Relaxed structures from a DFT study of these cases:
- HfCl4 adsorbed on a full inhibitor layer of bis(dimethylamino)dimethylsilane (bound by SiMe2(NMe2)2 + H* → SiC4H12N* + C2H7N; 1.7 per nm²) on amorphous HfO2 with 6.7 OH per nm²
- the reaction HfCl4 → HfCl3* + Cl* at a full inhibitor layer of bis(dimethylamino)dimethylsilane (bound by SiMe2(NMe2)2 + H* → SiC4H12N* + C2H7N; 1.7 per nm²) on amorphous HfO2 with 6.7 OH per nm²
- the reaction O-H* + HfCl4 → O-HfCl3* + HCl at a full inhibitor layer of bis(dimethylamino)dimethylsilane (bound by SiMe2(NMe2)2 + H* → SiC4H12N* + C2H7N; 1.7 per nm²) on amorphous HfO2 with 6.7 OH per nm²
- the reaction O-[C4H12NSi]* + HfCl4 → O-HfCl3* + [C4H12NSi]Cl at a full inhibitor layer of bis(dimethylamino)dimethylsilane (bound by SiMe2(NMe2)2 + H* → SiC4H12N* + C2H7N; 1.7 per nm²) on amorphous HfO2 with 6.7 OH per nm²
- HfCl4 adsorbed on a full inhibitor layer of bis(dimethylamino)dimethylsilane (bound by SiMe2(NMe2)2 + H* → SiC4H12N* + C2H7N; 1.7 per nm²), less one molecule per cell, on amorphous HfO2 with 6.7 OH per nm²
- the reaction HfCl4 → HfCl3* + Cl* at a full inhibitor layer of bis(dimethylamino)dimethylsilane (bound by SiMe2(NMe2)2 + H* → SiC4H12N* + C2H7N; 1.7 per nm²), less one molecule per cell, on amorphous HfO2 with 6.7 OH per nm²
- the reaction O-H* + HfCl4 → O-HfCl3* + HCl at a full inhibitor layer of bis(dimethylamino)dimethylsilane (bound by SiMe2(NMe2)2 + H* → SiC4H12N* + C2H7N; 1.7 per nm²), less one molecule per cell, on amorphous HfO2 with 6.7 OH per nm²
- the reaction O-[C4H12NSi]* + HfCl4 → O-HfCl3* + [C4H12NSi]Cl at a full inhibitor layer of bis(dimethylamino)dimethylsilane (bound by SiMe2(NMe2)2 + H* → SiC4H12N* + C2H7N; 1.7 per nm²), less one molecule per cell, on amorphous HfO2 with 6.7 OH per nm²

They can include metastable forms and reference structures, such as a clean host or a free molecule. Learned potentials proposed many of the starting structures, and made any amorphous part.

A slab (C8Cl4H36Hf29N2O63Si2), relaxed in r2SCAN+rVV10 with the first 49 atoms held:
144
Lattice="11.0452 0 0 -0.3012 10.8186 0 0 0 30" pbc="T T F"
H 3.936 6.808 6
O 4.147 7.473 6.655
H 0.503 1.544 7.021
H 2.618 3.776 7.005
O 1.034 0.885 7.479
O 1.971 3.436 7.627
H 6.892 8.544 7.691
O 1.544 9.102 7.87
O 9.528 8.735 8.066
Hf 3.057 7.979 8.209
H 4.377 10.627 8.22
O 2.018 6.307 8.3
O 4.565 9.685 8.312
O 6.901 8.257 8.61
Hf -0.088 9.996 8.559
O 10.165 4.413 8.75
Hf 2.333 1.742 8.914
O 4.261 1.958 8.916
Hf 1.026 4.792 8.981
H 6.879 6.044 8.958
O 9.872 0.572 9.287
O 6.962 5.309 9.578
O 7.571 2.533 9.751
Hf 8.725 8.243 9.782
O 1.72 0.124 9.932
Hf 5.617 9.168 10.042
O 1.548 3.061 10.13
Hf 8.717 4.309 10.109
O 3.958 7.954 10.117
Hf 5.618 2.347 10.356
O 9.403 6.454 10.389
O 10.53 9.066 10.431
O 5.564 0.263 10.567
Hf 8.797 1.012 10.78
O 7.66 9.826 10.836
O 0.983 5.385 10.872
O 5.046 4.194 10.951
O 6.887 7.56 10.973
O 9.74 2.813 11.216
Hf 6.206 5.764 11.69
O 1.466 8.172 11.661
Hf 0.733 10.249 11.7
Hf -0.152 6.857 11.828
Hf 0.517 3.438 11.92
O 7.726 4.499 11.956
O 4.279 2.079 12.061
O 6.846 1.814 12.203
Hf 3.387 7.977 12.179
O 5.192 9.052 12.168
O 9.983 0.172 12.252
O 1.005 1.501 12.345
O 4.167 6.121 12.355
Hf 5.154 0.294 12.639
O 10.308 5.04 12.64
O 2.796 10.188 12.57
Hf 7.386 8.721 12.74
Hf 4.026 3.93 12.784
O 9.425 8.095 12.794
O 2.072 4.077 13.171
O 6.718 6.945 13.458
O 6.689 10.485 13.501
Hf 7.462 3.179 13.59
O 5.764 4.326 13.611
O 0.454 9.896 13.721
Hf 10.788 1.069 13.983
O 0.418 6.831 13.973
O 8.862 1.772 14.218
O -0.001 3.164 14.244
O 3.024 8.083 14.235
O 4.472 0.099 14.557
O 8.238 4.84 14.636
Hf 10.208 5.128 14.645
Hf 10.161 8.608 14.745
O 3.837 2.718 14.76
O 7.97 8.811 14.813
Hf 2.261 10.12 14.76
H 5.726 4.965 14.947
O 1.601 1.164 15.014
Hf 7.911 0.202 15.142
O 6.559 1.971 15.102
Hf 1.919 3.282 15.116
Hf 7.453 6.774 15.357
Hf 1.963 6.891 15.43
O 9.63 10.557 15.382
O 3.106 5.076 15.504
O 9.483 6.861 15.61
O 5.863 5.467 15.831
O 1.018 8.661 15.866
Hf 4.856 1.489 15.976
O 0.712 5.091 16.069
O 6.498 0.007 16.664
O 3.382 0.01 16.784
H 6.097 9.892 16.927
Cl 9.316 3.581 17.01
O 6.773 7.754 16.966
O 1.419 2.866 17.134
Hf 4.338 5.274 17.125
O 3.254 7.082 17.077
H 0.436 0.205 17.448
H 1.335 1.95 17.421
O 4.633 3.138 17.384
H 6.447 7.264 17.734
H 3.171 7.85 17.765
Hf 0.311 4.415 18.033
H 0.226 9.44 18.146
C 0.58 10.463 18.277
Si 2.438 10.543 18.28
H 4.848 3.057 18.351
H 7.235 3.171 18.493
H 5.077 9.659 18.515
Cl 10.665 6.615 18.623
O 5.506 5.736 18.675
N 3.098 9.014 18.89
Cl 2.563 4.856 19.065
H 0.479 0.044 19.211
H 6.71 1.646 19.218
H 2.853 2.03 19.252
H 4.945 8.097 19.331
C 4.518 9.1 19.262
C 3.308 1.057 19.442
H 4.392 1.188 19.413
C 6.971 2.69 19.435
H 8.391 5.293 19.564
H 1.297 8.328 19.763
Cl 10.856 3.097 19.966
C 2.351 8.42 20.009
H 7.867 2.683 20.069
N 5.833 3.377 20.053
Si 5.993 5.139 20.122
H 2.734 7.417 20.21
H 4.651 9.6 20.231
C 7.762 5.613 20.395
H 3.047 0.777 20.468
H 7.871 6.698 20.479
H 2.458 9.015 20.926
H 5.44 1.662 21.207
C 5.501 2.745 21.333
H 8.17 5.166 21.305
H 3.899 5.481 21.457
C 4.942 5.792 21.513
H 4.966 6.885 21.496
H 4.536 3.096 21.696
H 6.26 2.937 22.106
H 5.341 5.478 22.48

A slab (C8Cl4H36Hf29N2O63Si2), relaxed in r2SCAN+rVV10 with the first 49 atoms held:
144
Lattice="11.0452 0 0 -0.3012 10.8186 0 0 0 30" pbc="T T F"
H 3.936 6.808 6
O 4.147 7.473 6.655
H 0.503 1.544 7.021
H 2.618 3.776 7.005
O 1.034 0.885 7.479
O 1.971 3.436 7.627
H 6.892 8.544 7.691
O 1.544 9.102 7.87
O 9.528 8.735 8.066
Hf 3.057 7.979 8.209
H 4.377 10.627 8.22
O 2.018 6.307 8.3
O 4.565 9.685 8.312
O 6.901 8.257 8.61
Hf -0.088 9.996 8.559
O 10.165 4.413 8.75
Hf 2.333 1.742 8.914
O 4.261 1.958 8.916
Hf 1.026 4.792 8.981
H 6.879 6.044 8.958
O 9.872 0.572 9.287
O 6.962 5.309 9.578
O 7.571 2.533 9.751
Hf 8.725 8.243 9.782
O 1.72 0.124 9.932
Hf 5.617 9.168 10.042
O 1.548 3.061 10.13
Hf 8.717 4.309 10.109
O 3.958 7.954 10.117
Hf 5.618 2.347 10.356
O 9.403 6.454 10.389
O 10.53 9.066 10.431
O 5.564 0.263 10.567
Hf 8.797 1.012 10.78
O 7.66 9.826 10.836
O 0.983 5.385 10.872
O 5.046 4.194 10.951
O 6.887 7.56 10.973
O 9.74 2.813 11.216
Hf 6.206 5.764 11.69
O 1.466 8.172 11.661
Hf 0.733 10.249 11.7
Hf -0.152 6.857 11.828
Hf 0.517 3.438 11.92
O 7.726 4.499 11.956
O 4.279 2.079 12.061
O 6.846 1.814 12.203
Hf 3.387 7.977 12.179
O 5.192 9.052 12.168
O 9.984 0.173 12.251
O 1.006 1.502 12.345
O 4.169 6.121 12.357
Hf 5.155 0.294 12.64
O 10.307 5.04 12.64
O 2.795 10.188 12.571
Hf 7.386 8.72 12.74
Hf 4.026 3.93 12.785
O 9.424 8.096 12.794
O 2.071 4.078 13.173
O 6.719 6.944 13.457
O 6.69 10.486 13.5
Hf 7.461 3.179 13.591
O 5.763 4.324 13.612
O 0.453 9.896 13.72
Hf 10.788 1.07 13.983
O 0.418 6.831 13.972
O 8.862 1.772 14.217
O -0.002 3.163 14.244
O 3.024 8.082 14.234
O 4.472 0.1 14.556
O 8.238 4.839 14.637
Hf 10.207 5.127 14.644
Hf 10.16 8.608 14.744
O 3.834 2.717 14.759
O 7.97 8.81 14.813
Hf 2.26 10.12 14.758
H 5.724 4.964 14.949
O 1.6 1.163 15.013
Hf 7.911 0.203 15.141
O 6.558 1.97 15.101
Hf 1.919 3.281 15.118
Hf 7.452 6.774 15.357
Hf 1.961 6.891 15.429
O 9.629 10.557 15.381
O 3.104 5.077 15.509
O 9.482 6.861 15.608
O 5.862 5.468 15.832
O 1.019 8.662 15.864
Hf 4.855 1.488 15.977
O 0.709 5.093 16.069
O 6.498 0.008 16.665
O 3.382 0.016 16.784
H 6.098 9.894 16.929
Cl 9.313 3.578 17.01
O 6.776 7.754 16.967
O 1.414 2.866 17.135
Hf 4.339 5.276 17.128
O 3.255 7.085 17.076
H 0.44 0.201 17.42
H 1.322 1.951 17.419
O 4.632 3.14 17.384
H 6.448 7.263 17.735
H 3.171 7.851 17.762
Hf 0.306 4.417 18.032
H 0.22 9.451 18.152
C 0.574 10.476 18.265
Si 2.435 10.551 18.279
H 4.839 3.055 18.35
H 7.227 3.174 18.509
H 5.068 9.684 18.523
Cl 10.66 6.618 18.62
O 5.507 5.742 18.677
N 3.094 9.025 18.895
Cl 2.56 4.86 19.062
H 0.467 0.077 19.188
H 6.698 1.652 19.239
H 2.847 2.044 19.238
H 4.946 8.11 19.322
C 4.514 9.113 19.266
C 3.299 1.072 19.439
H 4.383 1.199 19.418
C 6.964 2.696 19.453
H 8.398 5.272 19.599
H 1.293 8.335 19.765
Cl 10.851 3.106 19.97
C 2.347 8.427 20.013
H 7.862 2.687 20.085
N 5.829 3.39 20.071
Si 5.99 5.153 20.13
H 2.731 7.424 20.21
H 4.646 9.603 20.24
C 7.759 5.631 20.406
H 7.871 6.719 20.443
H 3.027 0.799 20.464
H 2.452 9.021 20.932
H 5.408 1.678 21.22
C 5.488 2.761 21.349
H 8.152 5.223 21.341
H 3.891 5.508 21.455
C 4.935 5.817 21.515
H 4.962 6.909 21.491
H 4.527 3.126 21.712
H 6.25 2.938 22.124
H 5.33 5.505 22.484

A slab (C8H36Hf28N2O63Si2), relaxed in r2SCAN+rVV10 with the first 49 atoms held:
139
Lattice="11.0452 0 0 -0.3012 10.8186 0 0 0 30" pbc="T T F"
H 3.936 6.808 6
O 4.147 7.473 6.655
H 0.503 1.544 7.021
H 2.618 3.776 7.005
O 1.034 0.885 7.479
O 1.971 3.436 7.627
H 6.892 8.544 7.691
O 1.544 9.102 7.87
O 9.528 8.735 8.066
Hf 3.057 7.979 8.209
H 4.377 10.627 8.22
O 2.018 6.307 8.3
O 4.565 9.685 8.312
O 6.901 8.257 8.61
Hf -0.088 9.996 8.559
O 10.165 4.413 8.75
Hf 2.333 1.742 8.914
O 4.261 1.958 8.916
Hf 1.026 4.792 8.981
H 6.879 6.044 8.958
O 9.872 0.572 9.287
O 6.962 5.309 9.578
O 7.571 2.533 9.751
Hf 8.725 8.243 9.782
O 1.72 0.124 9.932
Hf 5.617 9.168 10.042
O 1.548 3.061 10.13
Hf 8.717 4.309 10.109
O 3.958 7.954 10.117
Hf 5.618 2.347 10.356
O 9.403 6.454 10.389
O 10.53 9.066 10.431
O 5.564 0.263 10.567
Hf 8.797 1.012 10.78
O 7.66 9.826 10.836
O 0.983 5.385 10.872
O 5.046 4.194 10.951
O 6.887 7.56 10.973
O 9.74 2.813 11.216
Hf 6.206 5.764 11.69
O 1.466 8.172 11.661
Hf 0.733 10.249 11.7
Hf -0.152 6.857 11.828
Hf 0.517 3.438 11.92
O 7.726 4.499 11.956
O 4.279 2.079 12.061
O 6.846 1.814 12.203
Hf 3.387 7.977 12.179
O 5.192 9.052 12.168
O 9.965 0.172 12.264
O 4.179 6.118 12.343
O 0.994 1.487 12.352
O 2.789 10.184 12.548
Hf 5.151 0.298 12.633
O 10.293 5.038 12.6
Hf 7.384 8.703 12.738
Hf 4.038 3.971 12.813
O 9.409 8.1 12.79
O 2.075 3.957 13.151
O 6.75 6.896 13.464
O 6.695 10.466 13.483
Hf 7.491 3.143 13.595
O 5.805 4.29 13.608
O 0.457 9.911 13.732
O 0.384 6.876 13.915
Hf 10.794 1.066 13.996
O -0.057 3.157 14.226
O 3.02 8.12 14.239
O 8.867 1.739 14.269
O 4.445 0.1 14.529
Hf 10.238 5.158 14.585
Hf 10.16 8.603 14.743
O 8.292 4.713 14.817
O 7.946 8.774 14.833
Hf 2.255 10.085 14.765
H 5.789 4.92 14.912
O 3.875 2.803 14.99
Hf 7.908 0.147 15.134
O 1.57 1.221 15.091
O 6.559 1.884 15.06
Hf 1.883 3.325 15.124
O 3.231 5.223 15.052
Hf 7.441 6.722 15.368
Hf 1.941 6.804 15.361
O 9.627 10.525 15.395
O 9.478 6.851 15.628
O 0.763 5.048 15.826
O 5.872 5.378 15.83
O 1.004 8.627 15.858
Hf 4.892 1.4 16.012
O 6.233 10.768 16.705
O 3.117 10.724 16.774
Hf 4.2 4.825 16.853
O 6.704 7.675 16.978
H 6.131 9.838 16.979
O 2.429 3.608 17.209
O 2.972 6.596 17.172
O 5.03 2.932 17.431
H 1.707 4.168 17.528
H 7.622 4.495 17.479
H 6.127 7.175 17.572
H 8.168 2.842 17.699
H 3.014 7.391 17.77
H 0.117 9.966 17.756
H 0.737 0.874 17.866
H 5.716 3.044 18.172
C 7.952 3.777 18.23
Si 2.494 10.475 18.277
C 0.656 10.724 18.324
O 5.104 5.513 18.53
H 8.884 4.136 18.689
H 4.979 9.204 18.718
N 2.902 8.839 18.832
H 3.271 1.89 19.211
N 6.892 3.56 19.217
H 7.821 6.686 19.329
H 0.946 8.202 19.277
H 4.685 0.855 19.418
H 4.535 7.661 19.445
C 4.258 8.716 19.378
H 0.281 10.741 19.351
C 3.593 0.874 19.453
H 7.489 1.593 19.64
C 1.936 8.206 19.732
Si 6.039 5.016 19.759
H 2.231 7.167 19.912
C 7.266 2.524 20.173
C 7.269 6.341 20.207
H 4.35 9.166 20.378
H 3.291 0.653 20.482
H 6.771 7.214 20.638
H 1.873 8.707 20.711
H 8.157 2.793 20.757
H 6.446 2.329 20.864
H 7.992 5.977 20.943
H 4.342 3.686 20.973
C 4.985 4.536 21.216
H 4.335 5.376 21.475
H 5.567 4.283 22.104

A slab (C8H36Hf28N2O63Si2), relaxed in r2SCAN+rVV10 with the first 49 atoms held:
139
Lattice="11.0452 0 0 -0.3012 10.8186 0 0 0 30" pbc="T T F"
H 3.936 6.808 6
O 4.147 7.473 6.655
H 0.503 1.544 7.021
H 2.618 3.776 7.005
O 1.034 0.885 7.479
O 1.971 3.436 7.627
H 6.892 8.544 7.691
O 1.544 9.102 7.87
O 9.528 8.735 8.066
Hf 3.057 7.979 8.209
H 4.377 10.627 8.22
O 2.018 6.307 8.3
O 4.565 9.685 8.312
O 6.901 8.257 8.61
Hf -0.088 9.996 8.559
O 10.165 4.413 8.75
Hf 2.333 1.742 8.914
O 4.261 1.958 8.916
Hf 1.026 4.792 8.981
H 6.879 6.044 8.958
O 9.872 0.572 9.287
O 6.962 5.309 9.578
O 7.571 2.533 9.751
Hf 8.725 8.243 9.782
O 1.72 0.124 9.932
Hf 5.617 9.168 10.042
O 1.548 3.061 10.13
Hf 8.717 4.309 10.109
O 3.958 7.954 10.117
Hf 5.618 2.347 10.356
O 9.403 6.454 10.389
O 10.53 9.066 10.431
O 5.564 0.263 10.567
Hf 8.797 1.012 10.78
O 7.66 9.826 10.836
O 0.983 5.385 10.872
O 5.046 4.194 10.951
O 6.887 7.56 10.973
O 9.74 2.813 11.216
Hf 6.206 5.764 11.69
O 1.466 8.172 11.661
Hf 0.733 10.249 11.7
Hf -0.152 6.857 11.828
Hf 0.517 3.438 11.92
O 7.726 4.499 11.956
O 4.279 2.079 12.061
O 6.846 1.814 12.203
Hf 3.387 7.977 12.179
O 5.192 9.052 12.168
O 9.974 0.176 12.263
O 1.003 1.493 12.359
O 4.181 6.123 12.352
Hf 5.148 0.297 12.631
O 10.291 5.041 12.6
O 2.786 10.191 12.555
Hf 7.38 8.705 12.74
Hf 4.04 3.952 12.827
O 9.405 8.109 12.787
O 2.07 4.001 13.148
O 6.749 6.899 13.469
O 6.696 10.471 13.481
Hf 7.497 3.156 13.586
O 5.812 4.307 13.611
O 0.457 9.916 13.735
O 0.376 6.895 13.914
Hf 10.797 1.072 14
O -0.054 3.16 14.225
O 3.011 8.117 14.236
O 8.869 1.745 14.266
O 4.463 0.052 14.542
Hf 10.241 5.168 14.584
Hf 10.15 8.606 14.737
O 3.867 2.759 14.844
O 8.293 4.717 14.822
O 7.943 8.778 14.834
Hf 2.251 10.084 14.767
H 5.778 4.907 14.948
Hf 7.909 0.155 15.132
O 1.563 1.228 15.111
O 6.564 1.907 15.054
Hf 1.879 3.342 15.118
O 3.234 5.207 15.112
Hf 7.437 6.715 15.371
Hf 1.933 6.811 15.371
O 9.625 10.53 15.396
O 9.474 6.856 15.629
O 0.781 5.064 15.794
O 5.865 5.367 15.863
O 1.008 8.634 15.864
Hf 4.882 1.433 15.953
O 6.23 10.802 16.699
O 3.106 10.787 16.798
Hf 4.177 4.9 16.909
O 6.719 7.67 16.986
H 6.114 9.875 16.972
O 2.465 3.582 17.184
O 3.012 6.683 17.165
O 4.972 2.94 17.427
H 7.656 4.542 17.469
H 8.118 2.854 17.563
H 6.157 7.178 17.6
H 2.744 2.811 17.688
H 3.032 7.488 17.759
H 0.128 9.919 17.778
H 0.686 0.833 17.875
H 5.705 3.046 18.126
C 7.961 3.758 18.162
Si 2.486 10.491 18.29
C 0.643 10.696 18.341
H 8.916 4.038 18.625
O 5.124 5.53 18.59
H 5.004 9.284 18.689
N 2.939 8.865 18.832
N 6.908 3.529 19.156
H 7.893 6.634 19.303
H 1.002 8.194 19.315
H 4.634 0.951 19.427
H 3.137 1.88 19.448
H 4.611 7.716 19.395
C 4.308 8.765 19.351
H 0.268 10.707 19.368
C 3.549 0.87 19.522
H 7.466 1.533 19.489
C 2.002 8.205 19.746
Si 6.101 4.986 19.767
H 2.314 7.167 19.901
C 7.276 2.447 20.063
C 7.367 6.283 20.194
H 4.404 9.198 20.357
H 3.329 0.519 20.536
H 8.187 2.674 20.635
H 6.894 7.155 20.653
H 1.959 8.694 20.732
H 6.468 2.244 20.765
H 8.109 5.898 20.899
H 4.432 3.658 21.034
C 5.104 4.49 21.258
H 4.486 5.337 21.567
H 5.725 4.206 22.111

A slab (C8Cl4H36Hf29N2O63Si2), relaxed in r2SCAN+rVV10 with the first 49 atoms held:
144
Lattice="11.0452 0 0 -0.3012 10.8186 0 0 0 30" pbc="T T F"
H 3.936 6.808 6
O 4.147 7.473 6.655
H 0.503 1.544 7.021
H 2.618 3.776 7.005
O 1.034 0.885 7.479
O 1.971 3.436 7.627
H 6.892 8.544 7.691
O 1.544 9.102 7.87
O 9.528 8.735 8.066
Hf 3.057 7.979 8.209
H 4.377 10.627 8.22
O 2.018 6.307 8.3
O 4.565 9.685 8.312
O 6.901 8.257 8.61
Hf -0.088 9.996 8.559
O 10.165 4.413 8.75
Hf 2.333 1.742 8.914
O 4.261 1.958 8.916
Hf 1.026 4.792 8.981
H 6.879 6.044 8.958
O 9.872 0.572 9.287
O 6.962 5.309 9.578
O 7.571 2.533 9.751
Hf 8.725 8.243 9.782
O 1.72 0.124 9.932
Hf 5.617 9.168 10.042
O 1.548 3.061 10.13
Hf 8.717 4.309 10.109
O 3.958 7.954 10.117
Hf 5.618 2.347 10.356
O 9.403 6.454 10.389
O 10.53 9.066 10.431
O 5.564 0.263 10.567
Hf 8.797 1.012 10.78
O 7.66 9.826 10.836
O 0.983 5.385 10.872
O 5.046 4.194 10.951
O 6.887 7.56 10.973
O 9.74 2.813 11.216
Hf 6.206 5.764 11.69
O 1.466 8.172 11.661
Hf 0.733 10.249 11.7
Hf -0.152 6.857 11.828
Hf 0.517 3.438 11.92
O 7.726 4.499 11.956
O 4.279 2.079 12.061
O 6.846 1.814 12.203
Hf 3.387 7.977 12.179
O 5.192 9.052 12.168
O 9.961 0.177 12.256
O 0.993 1.492 12.342
O 4.165 6.111 12.343
O 2.788 10.177 12.525
Hf 5.144 0.294 12.641
O 10.273 5.042 12.58
Hf 7.384 8.704 12.739
Hf 4.026 3.974 12.779
O 9.415 8.099 12.78
O 2.087 3.955 13.229
O 6.737 6.89 13.467
O 6.691 10.464 13.478
Hf 7.446 3.118 13.615
O 5.76 4.273 13.627
O 0.441 9.921 13.711
O 0.417 6.84 13.912
Hf 10.773 1.076 13.98
O 8.853 1.743 14.244
O -0.057 3.167 14.191
O 3.041 8.139 14.253
O 4.404 0.121 14.519
Hf 10.183 5.111 14.553
Hf 10.154 8.609 14.734
Hf 2.237 10.094 14.749
O 8.259 4.703 14.768
O 7.943 8.775 14.824
H 5.832 4.896 14.993
Hf 7.91 0.143 15.132
O 1.563 1.222 15.073
O 6.547 1.845 15.086
O 3.882 2.819 15.168
Hf 1.864 3.261 15.205
O 3.239 5.295 15.251
Hf 1.925 6.841 15.349
Hf 7.419 6.708 15.361
O 9.623 10.529 15.365
O 9.45 6.833 15.54
O 0.708 5.096 15.848
O 0.98 8.663 15.813
O 5.942 5.294 15.925
Hf 4.937 1.264 16.125
O 6.227 10.634 16.674
Hf 4.288 4.376 16.809
O 3.023 10.643 16.774
O 6.586 7.743 16.887
H 6.191 9.679 16.902
O 2.359 3.702 17.233
H 0.366 0.391 17.34
Cl 10.415 3.03 17.398
O 5.057 2.659 17.533
O 2.069 6.597 17.468
H 6 7.237 17.462
Hf 0.905 4.934 17.938
H 7.52 4.153 18.006
H 2.192 7.523 17.965
H 4.561 8.861 18.025
H -0.08 9.59 18.016
Si 2.225 10.431 18.215
C 0.384 10.567 18.16
O 4.733 5.315 18.543
Cl 10.106 6.378 18.608
H 8.013 2.58 18.654
N 2.61 8.784 18.798
H 5.749 2.993 18.946
C 7.674 3.579 18.92
C 4.052 8.562 18.942
H 0.311 0.19 19.086
H 2.973 1.851 19.143
H 4.24 7.499 19.101
H 7.455 6.59 19.281
C 3.23 0.831 19.442
H 4.318 0.771 19.525
H 8.426 4.064 19.538
N 6.385 3.466 19.658
H 4.477 9.128 19.782
Si 5.55 5.112 19.916
H 0.848 8.569 19.946
C 1.922 8.425 20.05
Cl 1.412 4.331 20.243
C 6.867 6.38 20.175
H 2.096 7.367 20.271
H 2.797 0.659 20.432
H 6.976 1.647 20.534
H 6.401 7.315 20.496
C 6.538 2.596 20.845
H -0.033 2.775 20.756
H 2.287 9.014 20.901
H 7.565 6.083 20.963
Cl 10.205 1.864 21.227
H 5.567 2.422 21.301
H 3.848 4.069 21.405
C 4.521 4.925 21.44
H 7.21 3.065 21.563
H 3.894 5.812 21.56
H 5.157 4.847 22.325

A slab (C8Cl3H35Hf29N2O63Si2), relaxed in r2SCAN+rVV10 with the first 49 atoms held:
142
Lattice="11.0452 0 0 -0.3012 10.8186 0 0 0 30" pbc="T T F"
H 3.936 6.808 6
O 4.147 7.473 6.655
H 0.503 1.544 7.021
H 2.618 3.776 7.005
O 1.034 0.885 7.479
O 1.971 3.436 7.627
H 6.892 8.544 7.691
O 1.544 9.102 7.87
O 9.528 8.735 8.066
Hf 3.057 7.979 8.209
H 4.377 10.627 8.22
O 2.018 6.307 8.3
O 4.565 9.685 8.312
O 6.901 8.257 8.61
Hf -0.088 9.996 8.559
O 10.165 4.413 8.75
Hf 2.333 1.742 8.914
O 4.261 1.958 8.916
Hf 1.026 4.792 8.981
H 6.879 6.044 8.958
O 9.872 0.572 9.287
O 6.962 5.309 9.578
O 7.571 2.533 9.751
Hf 8.725 8.243 9.782
O 1.72 0.124 9.932
Hf 5.617 9.168 10.042
O 1.548 3.061 10.13
Hf 8.717 4.309 10.109
O 3.958 7.954 10.117
Hf 5.618 2.347 10.356
O 9.403 6.454 10.389
O 10.53 9.066 10.431
O 5.564 0.263 10.567
Hf 8.797 1.012 10.78
O 7.66 9.826 10.836
O 0.983 5.385 10.872
O 5.046 4.194 10.951
O 6.887 7.56 10.973
O 9.74 2.813 11.216
Hf 6.206 5.764 11.69
O 1.466 8.172 11.661
Hf 0.733 10.249 11.7
Hf -0.152 6.857 11.828
Hf 0.517 3.438 11.92
O 7.726 4.499 11.956
O 4.279 2.079 12.061
O 6.846 1.814 12.203
Hf 3.387 7.977 12.179
O 5.192 9.052 12.168
O 9.962 0.176 12.256
O 0.995 1.491 12.341
O 4.167 6.111 12.344
O 2.789 10.176 12.526
Hf 5.143 0.294 12.64
O 10.274 5.043 12.581
Hf 7.384 8.704 12.739
Hf 4.026 3.975 12.778
O 9.414 8.101 12.78
O 2.089 3.957 13.227
O 6.737 6.891 13.467
O 6.69 10.464 13.478
Hf 7.449 3.119 13.613
O 5.761 4.273 13.625
O 0.443 9.921 13.713
O 0.415 6.843 13.913
Hf 10.775 1.076 13.98
O 8.854 1.742 14.24
O -0.056 3.166 14.184
O 3.037 8.137 14.253
O 4.404 0.123 14.52
Hf 10.184 5.111 14.554
Hf 10.153 8.61 14.734
O 8.259 4.703 14.768
O 7.943 8.777 14.824
Hf 2.238 10.091 14.751
H 5.834 4.893 14.989
Hf 7.91 0.144 15.129
O 1.565 1.221 15.074
O 6.548 1.846 15.084
O 3.883 2.824 15.166
Hf 1.86 3.262 15.204
O 3.24 5.3 15.248
Hf 7.419 6.708 15.36
Hf 1.919 6.839 15.352
O 9.624 10.53 15.367
O 9.448 6.834 15.536
O 0.71 5.093 15.846
O 0.979 8.663 15.819
O 5.943 5.293 15.922
Hf 4.937 1.27 16.121
O 6.229 10.639 16.676
Hf 4.284 4.383 16.801
O 3.031 10.646 16.778
O 6.581 7.741 16.887
H 6.189 9.683 16.9
O 2.358 3.697 17.228
H 0.396 0.429 17.365
Cl 10.409 3.021 17.371
O 5.061 2.665 17.531
O 2.074 6.58 17.473
H 5.987 7.235 17.453
H 7.515 4.18 17.978
Hf 0.902 4.912 17.959
H 2.191 7.486 17.966
H -0.067 9.626 18.035
H 4.587 8.887 18.082
Si 2.251 10.442 18.227
C 0.409 10.597 18.181
O 4.742 5.325 18.532
H 8.007 2.597 18.591
Cl 10.098 6.382 18.573
N 2.622 8.801 18.82
H 5.752 2.999 18.91
C 7.675 3.592 18.881
C 4.058 8.57 18.982
H 0.344 0.224 19.11
H 4.242 7.503 19.121
H 3.005 1.863 19.171
H 7.458 6.595 19.295
C 3.278 0.841 19.445
H 4.369 0.784 19.491
H 8.436 4.069 19.496
N 6.394 3.469 19.628
H 4.473 9.116 19.842
Si 5.553 5.109 19.905
H 0.842 8.579 19.935
C 1.914 8.434 20.056
Cl 1.392 4.343 20.238
C 6.873 6.37 20.187
H 2.081 7.373 20.273
H 2.882 0.648 20.446
H 6.997 1.644 20.482
H 6.409 7.3 20.527
C 6.558 2.589 20.804
H 2.264 9.016 20.919
H 7.573 6.055 20.966
H 5.591 2.401 21.263
H 3.846 4.038 21.364
C 4.517 4.894 21.421
H 7.224 3.059 21.528
H 3.884 5.776 21.548
H 5.145 4.804 22.311
